Relaxed structures: amorphous SiO2/HfO2 with an oxide layer of 75% Ag and 25% Ac

Each slab has the added oxide between SiO2 below and HfO2 above. Learned potentials melted, quenched and relaxed it. DFT then relaxed only its middle, for up to 12 steps.

A slab (Ac2Ag6Hf24O102Si24), relaxed in r2SCAN:
158
Lattice="10.5 0 0 0 10.5 0 0 0 29" pbc="T T F"
O 2.177 1.953 5.013
O 4.917 3.121 5.274
O 10.025 1.533 5.431
O 7.594 2.522 5.527
O 1.139 9.95 5.532
O 7.888 10.375 5.66
Si 1.027 1.058 5.791
Si 3.613 2.255 5.785
O 4.228 0.771 5.959
Si 8.544 1.323 6.075
Si 6.32 3.353 6.112
O 6.665 4.953 6.119
O 7.317 7.693 6.057
O 0.892 7.412 6.271
O 9.104 5.886 6.392
O 3.289 8.769 6.41
O 0.946 4.78 6.613
Si 1.653 8.799 6.58
Si 7.544 6.204 6.699
Si 7.343 9.203 6.66
Si 0.102 6.146 6.921
Si 4.272 9.977 6.929
O 3.107 3.1 7.085
O 5.803 9.532 7.051
O 1.308 1.248 7.396
O 6.145 2.661 7.59
Si 2.081 4.221 7.621
O 8.712 1.345 7.72
O 8.376 9.32 7.94
O 3.034 5.487 7.976
O 1.35 9.315 8.121
O 3.615 0.023 8.314
O 7.179 6.339 8.278
Si 2.012 0.276 8.508
O 10.498 6.438 8.501
Si 8.544 0.18 8.844
O 1.373 3.717 8.997
Si 5.855 3.059 9.142
O 5.11 4.474 9.062
Si 3.996 5.628 9.267
O 4.459 7.2 9.34
O 7.173 0.38 9.633
O 9.842 0.011 9.743
Si 7.335 6.673 9.865
O 1.945 0.85 9.992
O 5.078 1.869 9.965
O 7.233 3.201 9.958
Si 10.398 6.726 10.087
O 6.723 8.141 10.154
O 9.601 3.698 10.371
Si 0.681 3.962 10.433
O 8.835 6.623 10.444
O 4.794 9.759 10.41
Si 5.807 0.515 10.496
Si 5.126 8.176 10.473
O 3.27 5.29 10.655
O 0.259 8.209 10.736
O 0.731 5.559 10.841
O 6.536 5.746 10.927
Si 10.13 9.677 11.086
Si 8.295 3.218 11.157
Si 1.731 1.294 11.531
O 1.237 2.856 11.495
O 8.624 1.758 11.784
O 4.69 7.635 11.938
O 8.73 9.614 11.932
O 0.615 0.11 11.982
O 6.358 0.498 12.041
O 7.796 4.106 12.406
Si 7.924 0.482 12.502
Si 6.71 5.333 12.513
Hf 3.559 5.874 12.489
O 2.85 1.181 12.637
O 5.244 4.928 13.035
Ag 2.936 9.436 13.234
Ag 9.198 7.625 13.296
O 2.34 7.265 13.368
O 7.23 6.463 13.545
O 2.477 4.688 13.607
Ag 5.554 8.502 13.742
O 8.042 0.453 14.08
Ag 0.405 9.579 14.342
Hf 1.573 6.1 14.876
Ac 2.56 2.576 14.956
O 10.36 7.126 15.228
O 2.111 0.219 15.348
Ag 8.384 9.16 15.377
Ag 9.237 1.422 15.489
O 0.823 4.277 15.549
O 6.123 9.01 15.704
O 3.17 6.425 15.996
Ac 7.047 6.245 16.213
O 6.776 4.049 16.778
O 0.104 2.082 16.902
O 4.074 1.096 17.088
O 7.117 1.23 17.121
O 1.259 8.483 17.091
Hf 2.476 9.943 17.142
Hf 5.743 10.314 17.105
O 3.204 3.747 17.166
O 9.216 5.458 17.172
Hf 0.104 4.103 17.435
O 8.489 8.117 17.359
Hf 10.329 7.192 17.513
O 1.26 5.733 17.834
Hf 3.331 5.68 17.779
O 5.203 6.454 17.773
O 4.15 9.078 17.752
Hf 6.99 2.849 18.197
O 1.852 0.645 18.575
Hf 3.271 2.296 18.574
O 8.954 3.047 18.811
O 6.465 9.55 18.806
Hf 10.457 1.4 18.855
O 1.366 3.169 18.948
O 5.132 2.971 18.991
O 9.382 10.33 19.014
Hf 5.109 7.942 19.156
Hf 8.359 8.679 19.342
O 3.373 6.951 19.504
O 9.982 7.344 19.469
O 6.911 7.142 19.622
O 3.342 4.561 20.386
O 6.862 4.609 20.398
O 10.323 4.662 20.505
O 3.284 2.085 20.658
O 6.925 2.169 20.713
O 10.345 2.107 20.759
Hf 5.14 3.626 20.978
Hf 8.589 3.639 20.973
Hf 1.55 3.692 21
O 8.569 8.049 21.314
O 1.555 8.053 21.315
O 5.057 8.052 21.31
Hf 3.327 6.518 21.512
Hf 6.832 6.516 21.512
Hf 10.327 6.515 21.514
O 1.56 0.123 21.992
O 5.065 0.125 21.98
O 8.56 0.119 21.995
O 1.576 5.53 22.011
O 5.077 5.532 22.009
O 8.575 5.526 22.019
Hf 3.307 1.224 22.529
Hf 6.808 1.223 22.541
Hf 10.306 1.222 22.539
O 1.566 2.56 22.694
O 5.064 2.559 22.696
O 8.567 2.556 22.712
Hf 1.563 8.955 23.121
Hf 5.064 8.96 23.115
Hf 8.566 8.952 23.122
O 6.817 7.707 23.25
O 3.316 7.705 23.253
O 10.317 7.701 23.259
O 3.319 10.146 23.832
O 6.806 10.145 23.841
O 10.312 10.142 23.84

A slab (Ac2Ag6Hf24O102Si24), relaxed in r2SCAN:
158
Lattice="10.5 0 0 0 10.5 0 0 0 29" pbc="T T F"
O 7.251 0.693 5.344
O 4.544 0.043 5.428
O 0.292 7.362 5.375
O 1.915 9.595 5.5
O 9.718 9.804 5.46
O 3.735 7.748 5.569
O 5.562 2.706 5.818
O 0.119 4.393 5.793
Si 0.486 8.895 5.944
Si 3.477 9.357 5.95
Si 5.759 1.071 5.981
Si 8.717 0.44 6.076
O 9.642 1.796 6.074
O 4.323 5.068 6.074
Si 0.344 5.976 6.271
Si 3.5 6.407 6.531
Si 5.507 4.121 6.69
O 1.92 6.02 6.749
Si 10.071 3.192 6.787
O 6.832 5.11 6.821
O 9.479 6.137 7.201
O 8.28 10.356 7.547
O 5.866 0.78 7.577
O 8.721 3.647 7.552
O 0.529 8.757 7.579
O 3.595 9.379 7.578
Si 8.234 5.179 7.688
O 0.654 3.058 8.003
O 4.152 6.838 7.958
O 6.113 8.684 7.964
O 5.189 3.599 8.198
Si 6.819 10.139 8.231
Si 4.563 8.34 8.382
O 0.574 0.648 8.575
Si 0.458 9.596 8.951
Si 0.636 2.087 9.289
O 8.047 5.558 9.281
O 4.303 1.758 9.575
Si 4.903 3.255 9.696
O 6.708 10.382 9.849
O 4.324 8.502 9.947
O 1.499 8.788 9.871
O 9.584 9.506 9.861
O 9.852 2.382 10.246
O 3.907 4.43 10.218
O 1.886 2.185 10.273
O 6.307 3.245 10.525
Si 3.247 1.383 10.735
Si 2.879 8.618 10.739
Si 8.576 5.778 10.793
O 2.602 6.831 10.754
O 2.943 10.347 10.936
O 9.28 7.213 11.049
O 9.823 4.802 11.281
Si 3.425 5.541 11.276
Si 9.257 8.832 11.291
Si 6.566 10.255 11.463
Si 9.792 3.183 11.665
O 7.37 5.709 11.861
O 7.831 9.319 11.873
O 3.869 2.083 12.022
Si 6.769 2.776 11.996
O 4.759 6.023 12.111
O 6.651 1.195 12.196
O 5.269 9.659 12.211
O 8.331 3.022 12.298
O 2.421 4.903 12.377
O 2.968 8.476 12.442
O 10.364 9.016 12.465
O 0.389 2.647 12.722
Ag 0.231 0.539 12.797
Si 6.083 5.425 12.804
Ac 0.893 6.691 12.967
O 6.014 3.794 13.05
Si 4.032 9.45 13.237
Ac 2.714 2.96 13.76
O 3.213 0.166 13.991
O 6.147 6.219 14.22
O 4.684 8.617 14.521
O 0.066 4.963 14.59
O 2.346 7.111 14.887
O 3.973 4.715 15.035
Ag 1.647 9.339 15.055
Hf 4.184 6.686 15.211
Ag 9.76 0.149 15.546
Ag 7.577 5.691 15.594
O 10.179 8.434 16.025
Ag 4.415 10.176 16.009
O 1.838 3.033 16.186
Hf 0.087 4.137 16.249
O 9.546 2.38 16.353
Ag 5.264 4.122 16.521
O 8.953 5.322 17.143
O 4.547 6.945 17.211
O 4.121 1.127 17.526
O 0.985 5.759 17.486
Hf 9.987 7.234 17.469
O 1.03 0.556 17.722
Hf 2.314 2.103 17.802
O 8.18 0.134 18
Hf 9.38 1.814 18.255
O 8.108 7.459 18.29
O 6.146 4.163 18.456
O 0.639 3.168 18.578
O 8.477 3.315 19.045
O 3.165 3.608 19.011
Hf 7.977 5.22 19.012
O 10.272 8.607 19.004
Hf 4.589 0.012 19.132
Hf 4.569 7.318 19.061
O 3.171 8.958 19.086
O 5.973 9.01 19.206
Hf 8.097 9.213 19.249
Hf 1.305 4.947 19.264
Hf 1.227 9.924 19.331
Hf 4.963 3.384 19.713
O 9.931 5.838 19.715
O 2.799 0.95 19.802
O 5.869 1.488 19.76
O 2.927 6.209 19.78
O 6.237 6.267 19.831
O 10.038 0.68 19.859
O 1.099 4.864 21.411
O 4.598 4.862 21.409
O 8.096 4.865 21.412
O 1.1 10.115 21.408
O 4.597 10.111 21.41
O 8.096 10.114 21.407
O 1.099 2.141 21.604
O 4.598 2.138 21.604
O 8.097 2.14 21.603
O 1.097 7.389 21.602
O 4.598 7.387 21.604
O 8.097 7.389 21.603
Hf 2.847 1.024 21.895
Hf 6.347 1.024 21.894
Hf 9.847 1.027 21.89
Hf 2.846 6.273 21.892
Hf 6.346 6.273 21.895
Hf 9.846 6.275 21.895
Hf 1.099 3.61 22.995
Hf 4.598 3.608 22.992
Hf 8.098 3.609 22.994
Hf 1.099 8.86 22.991
Hf 4.598 8.857 22.993
Hf 8.098 8.86 22.99
O 2.848 2.46 23.421
O 6.348 2.459 23.42
O 9.848 2.461 23.419
O 2.848 4.901 23.365
O 6.345 4.9 23.367
O 9.847 4.903 23.367
O 2.846 7.709 23.417
O 6.348 7.71 23.419
O 9.848 7.712 23.418
O 2.847 10.15 23.366
O 6.348 10.151 23.366
O 9.847 10.153 23.36

A slab (Ac2Ag6Hf24O102Si24), relaxed in r2SCAN:
158
Lattice="10.5 0 0 0 10.5 0 0 0 29" pbc="T T F"
O 6.674 5.241 5.281
O 9.338 4.465 5.422
O 5.724 2.921 5.525
O 8.583 6.984 5.511
O 5.652 0.36 5.655
O 3.814 4.537 5.736
O 7.84 9.416 5.749
O 0.932 2.723 5.798
O 0.122 8.522 5.753
Si 8.158 5.497 5.911
O 5.369 8.294 5.901
O 1.144 0.239 5.996
Si 5.435 4.437 5.98
O 3.397 1.702 6.088
O 3.029 6.829 6.117
Si 9.041 8.372 6.167
Si 5.002 1.686 6.271
Si 6.322 9.556 6.315
Si 0.051 3.935 6.376
Si 1.845 1.586 6.498
O 1.177 5.092 6.598
O 2.973 9.179 6.642
Si 1.333 9.261 6.599
Si 2.759 5.348 6.699
Si 4.019 7.942 6.733
O 5.596 4.886 7.542
O 8.157 5.403 7.538
O 5.412 1.902 7.816
O 9.838 3.473 7.77
O 8.956 8.503 7.789
O 6.14 9.698 7.933
O 1.737 1.59 8.118
O 4.577 7.365 8.17
O 0.969 8.95 8.156
O 3.217 5.222 8.282
Si 8.679 4.283 8.589
Si 4.744 5.787 8.595
Si 9.995 9.21 8.801
O 9.903 0.354 8.851
O 7.448 3.324 9.047
Si 6.117 2.394 9.179
Si 0.825 1.072 9.335
Si 6.042 10.026 9.531
O 9.416 5.008 9.803
O 6.584 1.021 9.862
O 4.477 9.852 9.927
O 4.959 3.063 10.098
O 1.872 0.186 10.248
O 0.277 2.335 10.164
O 5.021 5.776 10.155
O 9.636 8.771 10.339
O 7.086 9.208 10.495
Ag 2.976 6.242 10.877
O 0.858 6.466 11.04
Si 3.317 10.319 10.999
Ag 6.874 5.769 11.062
O 2.46 3.275 11.21
Si 10.173 5.43 11.166
Si 4.004 2.77 11.374
Si 8.464 9.351 11.366
Si 0.937 2.822 11.543
O 3.917 1.191 11.666
O 8.947 0.291 11.991
O 0.121 4.123 12.032
O 8.87 5.994 11.982
O 3.115 9.229 12.14
Ag 1.001 8.276 12.331
O 0.775 1.625 12.608
O 4.54 3.585 12.656
O 8.239 8.381 12.66
Si 10.034 0.71 13.194
Si 8.56 6.922 13.28
O 7.2 6.196 13.826
O 0.101 9.836 13.778
Ag 2.815 9.696 14.214
O 9.751 6.927 14.345
O 9.44 1.643 14.396
Hf 3.932 3.939 14.478
Ag 0.672 5.39 14.743
O 2.124 3.951 15.156
Si 6.898 5.493 15.258
O 5.311 5.076 15.353
O 4.441 2.407 15.52
O 7.551 3.989 15.515
Ac 10.475 8.751 15.967
Hf 8.932 2.399 16.154
O 2.056 9.986 16.195
O 7.226 1.571 16.343
O 7.399 6.481 16.392
Hf 5.949 3.056 16.74
O 1.955 7.275 16.682
Ac 2.336 2.147 17.157
O 9.763 0.932 17.324
O 9.331 3.886 17.649
O 4.021 4.059 17.683
O 9.513 7.326 17.794
Ag 7.686 10.334 17.839
O 3.7 0.296 17.926
O 4.253 7.55 17.856
Hf 2.721 8.98 17.884
Hf 2.771 5.933 18.003
Hf 8.158 5.771 18.117
O 6.601 4.375 18.197
O 1.436 4.49 18.328
O 5.813 2.055 18.488
O 0.859 9.476 18.621
O 1.051 2.016 19.232
O 1.837 7.183 19.237
O 6.241 9.512 19.16
O 6.961 6.68 19.343
Hf 10.163 0.582 19.379
Hf 10.425 3.779 19.41
Hf 5.03 3.921 19.449
Hf 4.907 0.515 19.459
Hf 5.348 7.726 19.508
Hf 10.442 7.704 19.492
O 4.083 5.728 19.834
O 9.493 5.691 19.849
O 9.082 2.236 19.958
O 3.886 2.316 20.017
O 3.776 9.236 19.957
O 9.225 9.312 20.004
O 5.108 0.514 21.6
O 10.36 0.523 21.604
O 5.102 4.017 21.595
O 10.354 4.031 21.601
O 5.11 7.513 21.603
O 10.362 7.537 21.612
O 2.579 0.521 21.796
O 7.829 0.521 21.8
O 2.573 4.021 21.788
O 7.826 4.027 21.794
O 2.58 7.523 21.799
O 7.832 7.526 21.807
Hf 3.689 2.272 22.077
Hf 8.939 2.276 22.081
Hf 3.693 5.77 22.078
Hf 8.944 5.776 22.091
Hf 3.695 9.271 22.083
Hf 8.948 9.276 22.095
Hf 1.106 0.524 23.189
Hf 6.355 0.519 23.188
Hf 1.105 4.024 23.184
Hf 6.351 4.02 23.183
Hf 1.111 7.526 23.194
Hf 6.356 7.518 23.191
O 2.249 2.275 23.606
O 5.054 2.271 23.553
O 7.496 2.272 23.606
O 10.305 2.283 23.555
O 2.255 5.77 23.605
O 5.058 5.763 23.556
O 7.501 5.769 23.615
O 10.313 5.78 23.564
O 2.255 9.276 23.612
O 5.059 9.267 23.561
O 7.501 9.272 23.617
O 10.311 9.284 23.575

A slab (Ac2Ag6Hf24O102Si24), relaxed in r2SCAN:
158
Lattice="10.5 0 0 0 10.5 0 0 0 29" pbc="T T F"
O 9.456 5.36 5.439
O 4.896 7.964 5.434
O 6.75 5.894 5.46
O 4.37 0.25 5.735
O 0.571 7.324 5.735
O 1.628 4.806 5.821
O 2.514 9.02 5.836
O 4.18 5.397 5.893
Si 5.356 6.507 6.054
O 6.089 2.103 6.202
O 3.513 2.834 6.18
Si 0.357 5.767 6.174
Si 4.083 9.208 6.159
O 0.042 10.028 6.189
Si 8.049 5.33 6.265
Si 1.043 8.726 6.395
Si 3.06 4.377 6.494
Si 4.574 1.642 6.553
O 7.927 3.803 6.774
O 8.487 1.21 6.971
Si 7.349 2.369 7.182
Si 9.803 0.37 7.393
O 8.207 6.273 7.586
O 5.62 6.753 7.636
O 4.476 9.098 7.74
O 0.142 5.611 7.795
O 1.114 8.47 7.988
O 0.369 1.413 8.098
O 2.906 4.525 8.117
O 4.504 1.344 8.158
O 9.441 9.755 8.522
Si 4.758 7.742 8.574
O 6.78 2.412 8.718
Si 9.351 6.058 8.7
O 3.315 7.041 8.74
Si 0.017 8.71 9.145
Si 5.5 1.572 9.389
Si 3.178 5.536 9.377
Si 0.436 2.198 9.488
O 9.67 7.398 9.488
O 5.775 8.024 9.82
O 8.905 5.003 9.851
O 5.741 0.102 10.014
O 1.495 3.146 10.015
O 4.6 5.064 10.043
O 9.61 1.799 10.288
O 0.69 9.161 10.505
O 4.78 2.389 10.579
O 2.388 6.123 10.724
Si 5.425 9.245 10.855
O 3.869 8.737 11.142
Si 8.39 5.084 11.413
O 6.794 5.447 11.45
Si 5.213 5.244 11.528
Si 3.138 7.328 11.623
Si 9.214 2.092 11.85
O 8.596 3.568 12.001
O 1.916 0.078 12.079
Si 0.987 9.232 12.102
Si 4.496 2.446 12.173
O 6.27 9.487 12.217
O 8.071 1.036 12.261
O 9.178 6.121 12.327
O 4.394 6.467 12.306
O 1.923 7.909 12.521
O 2.94 2.348 12.625
O 4.92 3.993 12.551
O 0.119 1.976 12.698
O 5.447 1.377 12.917
Si 6.751 0.36 13.031
Si 1.67 1.377 12.994
O 10.28 9.35 13.105
Ag 0.215 5.179 13.576
Ag 8.819 7.167 14.249
O 7.223 0.112 14.513
O 1.602 0.976 14.539
Ag 1.148 7.451 14.994
Ac 9.604 0.179 15.084
Ac 4.716 5.316 15.129
Ag 1.298 3.456 15.295
Ag 8.562 4.609 15.471
Ag 3.413 0.479 15.603
O 6.624 6.8 15.576
O 6.478 3.446 15.723
O 3.197 7.258 15.72
O 9.812 2.737 15.84
O 9.7 8.336 15.89
O 3.382 3.461 16.018
Hf 6.565 2.306 17.225
O 4.719 1.039 17.302
O 8.447 0.991 17.367
Hf 6.603 7.305 17.433
O 1.415 8.968 17.404
O 4.782 6.126 17.489
O 8.558 6.226 17.471
O 1.318 1.244 17.589
O 1.254 3.701 17.633
O 1.258 6.474 17.64
Hf 3.065 7.681 17.675
Hf 3.051 2.587 17.809
Hf 10.1 7.753 17.772
O 5.105 8.701 17.846
Hf 10.051 2.532 17.897
O 7.92 8.704 18.125
O 8.006 3.412 18.175
O 5.212 3.356 18.299
Hf 1.386 10.297 19.001
Hf 4.724 10.36 18.999
Hf 1.302 5.102 19.096
Hf 8.471 5.123 19.13
Hf 8.416 10.378 19.068
Hf 4.707 5.067 19.162
O 3.074 9.178 19.237
O 10.15 9.211 19.193
O 3.009 3.937 19.328
O 6.566 0.79 19.447
O 10.11 3.946 19.397
O 6.597 6.13 19.428
O 3.15 1.189 19.504
O 10.036 1.2 19.54
O 3.104 6.45 19.509
O 10.056 6.469 19.589
O 1.334 5.237 21.211
O 4.84 5.238 21.213
O 8.334 5.234 21.215
O 1.333 10.487 21.211
O 4.843 10.487 21.212
O 8.334 10.485 21.215
O 1.333 2.511 21.404
O 4.836 2.512 21.405
O 8.333 2.51 21.411
O 1.335 7.762 21.403
O 4.838 7.762 21.407
O 8.336 7.761 21.409
Hf 3.085 1.398 21.695
Hf 6.584 1.395 21.7
Hf 10.083 1.395 21.697
Hf 3.086 6.648 21.695
Hf 6.586 6.645 21.698
Hf 10.084 6.646 21.696
Hf 1.335 3.982 22.793
Hf 4.835 3.982 22.795
Hf 8.334 3.981 22.798
Hf 1.337 9.232 22.793
Hf 4.839 9.232 22.795
Hf 8.337 9.231 22.798
O 3.087 0.024 23.163
O 6.586 0.022 23.174
O 10.085 0.024 23.17
O 3.083 2.834 23.219
O 6.582 2.831 23.225
O 10.085 2.833 23.222
O 3.084 5.274 23.165
O 6.584 5.272 23.172
O 10.083 5.274 23.169
O 3.086 8.084 23.22
O 6.587 8.081 23.224
O 10.088 8.083 23.221

A slab (Ac2Ag6Hf24O102Si24), relaxed in r2SCAN:
158
Lattice="10.5 0 0 0 10.5 0 0 0 29" pbc="T T F"
O 3.771 7.743 5.3
O 9.585 5.311 5.404
O 9.465 2.635 5.527
O 9.933 0.17 5.578
O 1.26 6.575 5.577
O 5.697 9.625 5.581
O 1.648 9.165 5.678
O 7.476 1.032 5.941
Si 2.315 7.725 5.996
O 9.752 8.157 5.957
Si 10.224 6.617 6.142
O 6.062 6.858 6.071
Si 5.131 8.196 6.087
Si 9.016 1.282 6.295
O 4.958 1.707 6.277
Si 9.757 3.975 6.332
Si 0.182 9.459 6.294
Si 6.038 0.501 6.404
O 5.662 4.224 6.646
O 0.708 3.971 7.049
Si 4.71 3.021 7.215
O 3.136 3.356 7.243
Si 5.891 5.716 7.245
O 8.655 4.036 7.52
O 2.402 7.455 7.606
O 9.818 6.382 7.713
O 4.741 8.423 7.658
O 9.345 1.273 7.915
O 0.458 9.829 7.87
O 6.136 0.165 7.963
Si 1.774 3.389 8.114
O 4.539 5.926 8.137
O 7.151 5.95 8.234
Si 8.667 5.42 8.354
Si 3.788 7.325 8.413
O 1.317 1.88 8.545
Si 0.189 0.711 8.704
O 5.104 2.772 8.76
O 1.658 4.21 9.528
Si 6.514 10.326 9.523
O 7.967 9.698 9.795
O 8.959 5.331 9.935
O 3.426 7.713 9.941
O 7.209 3.432 10.007
O 5.412 9.255 10.033
Si 5.789 2.65 10.197
O 0.445 0.288 10.324
O 9.888 2.946 10.293
Ag 7.866 7.508 10.358
O 6.226 1.122 10.46
Si 8.581 3.868 10.642
O 2.989 10.248 10.739
Si 0.883 3.447 10.779
Si 4.042 8.998 10.816
Ag 1.579 6.647 11.115
O 1.837 2.241 11.241
O 4.79 3.268 11.25
Si 1.75 0.61 11.381
Ag 8.957 9.549 11.737
O 0.582 4.488 11.987
O 8.473 4.12 12.195
O 4.379 8.485 12.262
O 3.359 5.841 12.405
O 9.554 6.443 12.841
O 1.799 0.366 12.998
Hf 4.122 3.997 12.98
Si 9.72 4.843 12.971
O 5.86 4.429 13.617
O 1.385 7.178 13.649
O 9.778 8.954 13.555
O 3.357 2.287 13.714
Si 2.817 6.412 13.864
Si 4.769 8.698 13.861
Si 10.271 7.466 13.966
O 4.106 10.158 14.145
Si 2.976 0.781 14.21
O 6.305 8.678 14.196
O 9.844 4.243 14.394
O 3.87 7.473 14.519
Ag 6.564 2.661 14.562
O 2.737 4.998 14.636
Ac 1.086 3.141 15.468
O 9.8 7.145 15.459
Ac 8.197 9.674 15.497
Ag 5.505 5.047 15.584
O 2.575 1.002 15.766
O 6.686 1.033 15.804
O 9.889 1.102 16.034
O 0.737 4.88 17.13
Ag 3.009 6.624 17.141
O 4.643 2.804 17.454
O 5.038 5.449 17.532
Hf 9.973 6.446 17.485
O 1.025 7.732 17.535
O 5.078 8.107 17.517
O 8.207 8.078 17.54
O 8.21 2.841 17.633
O 8.089 5.526 17.559
Hf 6.445 1.705 17.666
O 1.239 2.331 17.799
Hf 3.165 1.411 17.878
Hf 9.731 1.437 17.937
Hf 6.511 6.723 18.084
O 7.887 0.29 18.17
O 5.021 0.425 18.394
O 2.676 10.105 18.519
O 10.24 10.238 18.919
Hf 1.15 4.028 19.095
Hf 4.673 4.138 19.129
O 2.867 5.005 19.136
Hf 1.244 8.823 19.136
Hf 4.543 9.097 19.083
Hf 8.197 4.17 19.184
Hf 8.433 9.157 19.216
O 9.995 5.229 19.269
O 3.084 2.494 19.598
O 6.442 2.741 19.556
O 9.9 2.693 19.64
O 6.457 5.342 19.581
O 9.917 7.812 19.632
O 6.518 8.178 19.633
O 3 7.889 19.698
O 1.214 3.832 21.282
O 4.72 3.831 21.276
O 8.218 3.832 21.279
O 1.219 9.083 21.293
O 4.721 9.084 21.293
O 8.223 9.086 21.294
O 1.218 1.305 21.48
O 4.719 1.304 21.479
O 8.219 1.305 21.487
O 1.22 6.557 21.48
O 4.72 6.557 21.476
O 8.22 6.56 21.481
Hf 2.969 2.421 21.763
Hf 6.469 2.42 21.764
Hf 9.968 2.423 21.768
Hf 2.97 7.674 21.773
Hf 6.47 7.675 21.773
Hf 9.97 7.675 21.775
Hf 1.219 5.086 22.867
Hf 4.719 5.084 22.861
Hf 8.217 5.084 22.865
Hf 1.219 10.339 22.875
Hf 4.718 10.338 22.876
Hf 8.219 10.337 22.879
O 2.97 3.793 23.232
O 6.468 3.79 23.233
O 9.965 3.792 23.24
O 2.969 9.045 23.247
O 6.471 9.042 23.248
O 9.972 9.044 23.25
O 2.969 0.988 23.297
O 6.466 0.986 23.3
O 9.97 0.988 23.301
O 2.971 6.233 23.294
O 6.467 6.231 23.294
O 9.969 6.233 23.294

A slab (Ac2Ag6Hf24O102Si24), relaxed in r2SCAN:
158
Lattice="10.5 0 0 0 10.5 0 0 0 29" pbc="T T F"
O 7.008 1.477 5.387
O 7.602 4.289 5.42
O 7.91 9.407 5.472
O 3.692 1.853 5.587
O 8.846 6.849 5.645
O 3.615 4.779 5.688
O 2.352 7.379 5.763
O 5.194 10.15 5.791
O 0.074 8.82 5.995
Si 6.789 10.482 6.031
O 2.514 9.981 6.089
Si 7.038 2.917 6.157
Si 9.007 8.393 6.198
Si 3.836 0.393 6.341
Si 3.943 3.288 6.342
Si 7.943 5.652 6.292
Si 2.973 6.073 6.51
Si 1.629 8.667 6.483
O 6.534 6.389 6.604
O 5.534 3.272 6.697
O 8.116 2.613 7.323
O 1.665 5.462 7.261
O 4.109 6.675 7.516
O 2.869 3.189 7.571
O 8.678 5.124 7.656
O 6.96 10.434 7.652
O 8.649 8.45 7.796
O 3.984 0.674 7.946
O 0.127 3.354 7.875
Si 5.672 6.67 7.936
Si 1.584 4.051 8.039
O 1.655 8.47 8.11
Si 9.042 3.619 8.171
O 6.181 8.06 8.631
Si 7.398 9.168 8.572
O 5.913 5.393 8.904
Ag 9.778 6.728 9.128
Si 4.039 0.24 9.527
O 1.734 4.271 9.623
O 8.715 3.562 9.729
Si 1.784 8.844 9.717
O 3.388 9.251 9.808
O 7.829 9.671 10.025
O 5.524 0.292 10.18
O 1.047 10.229 10.221
O 3.12 1.34 10.26
Si 5.791 5.214 10.499
O 1.095 7.592 10.5
O 6.194 3.658 10.733
O 4.311 5.67 10.856
Si 6.943 0.183 10.968
Si 7.733 3.19 10.975
Si 1.8 0.905 11.125
O 7.713 1.597 11.106
O 0.889 2.267 11.21
Si 1.449 3.8 11.16
O 6.861 6.141 11.298
O 9.396 6.581 11.325
O 0.491 4.932 11.774
Si 0.666 6.627 11.913
O 2.832 3.885 12.008
O 8.258 4.115 12.217
Si 3.439 5.388 12.206
Si 8.238 5.808 12.152
O 2.315 6.506 12.35
O 6.836 10.066 12.441
O 2.292 0.355 12.537
O 0.16 7.43 13.239
Ag 6.043 7.788 13.239
O 4.518 5.376 13.403
Ag 4.101 0.039 13.663
O 8.055 6.267 13.682
Ag 1.386 9.699 14.018
Si 7.263 10.362 14.062
O 7.965 1.319 14.197
O 8.181 9.091 14.494
Ag 10.045 1.252 14.655
Hf 9.455 7.494 14.83
O 4.458 7.643 14.822
O 5.848 10.209 14.827
Si 4.258 6.048 14.895
Ac 7.485 3.698 15.289
O 2.789 5.53 15.357
Ag 3.38 2.096 15.476
O 10.065 5.655 15.5
O 0.405 8.736 15.579
O 5.488 5.406 15.769
O 1.257 1.565 15.864
O 5.648 2.387 15.871
Hf 1.199 5.529 16.521
Ac 5.466 8.806 16.912
O 9.015 7.683 17.114
O 9.099 3.175 17.175
Hf 0.313 2.042 17.514
O 3.848 6.988 17.548
Hf 0.139 8.878 17.536
O 9.72 0.236 17.571
O 4.352 0.408 17.551
O 3.955 3.702 17.642
O 1.211 3.886 17.581
O 1.123 7.079 17.707
Hf 5.37 2.187 17.816
Hf 5.157 5.431 17.842
O 6.636 3.995 17.939
O 6.562 6.775 18.156
O 7.18 9.241 18.681
O 1.803 9.275 18.659
O 7.084 1.672 18.801
O 1.78 1.763 18.906
Hf 8.312 3.574 18.997
Hf 8.236 7.335 18.97
Hf 8.392 0.19 19.143
Hf 2.693 7.282 19.134
Hf 3.154 0.196 19.161
Hf 2.657 3.739 19.194
O 9.008 5.443 19.396
O 1.846 5.496 19.509
O 9.618 8.886 19.537
O 4.261 2.006 19.635
O 9.585 2.03 19.571
O 4.16 8.923 19.601
O 4.348 5.375 19.656
O 3.086 0.209 21.239
O 8.335 0.192 21.239
O 3.086 3.703 21.233
O 8.335 3.693 21.233
O 3.085 7.212 21.236
O 8.335 7.196 21.237
O 0.365 0.203 21.435
O 5.615 0.201 21.432
O 0.365 3.7 21.435
O 5.614 3.7 21.429
O 0.363 7.205 21.436
O 5.614 7.204 21.431
Hf 9.751 1.95 21.72
Hf 4.499 1.951 21.718
Hf 9.753 5.449 21.72
Hf 4.503 5.452 21.714
Hf 4.498 8.953 21.721
Hf 9.749 8.952 21.723
Hf 1.835 0.205 22.826
Hf 7.084 0.196 22.823
Hf 1.84 3.703 22.821
Hf 7.088 3.695 22.819
Hf 1.837 7.206 22.823
Hf 7.086 7.196 22.822
O 5.939 1.949 23.246
O 8.38 1.944 23.191
O 3.133 1.958 23.195
O 5.942 5.449 23.243
O 8.384 5.44 23.192
O 0.695 5.455 23.246
O 3.136 5.455 23.187
O 5.938 8.948 23.249
O 8.38 8.941 23.197
O 3.131 8.957 23.196
O 0.69 1.955 23.251
O 0.688 8.957 23.252
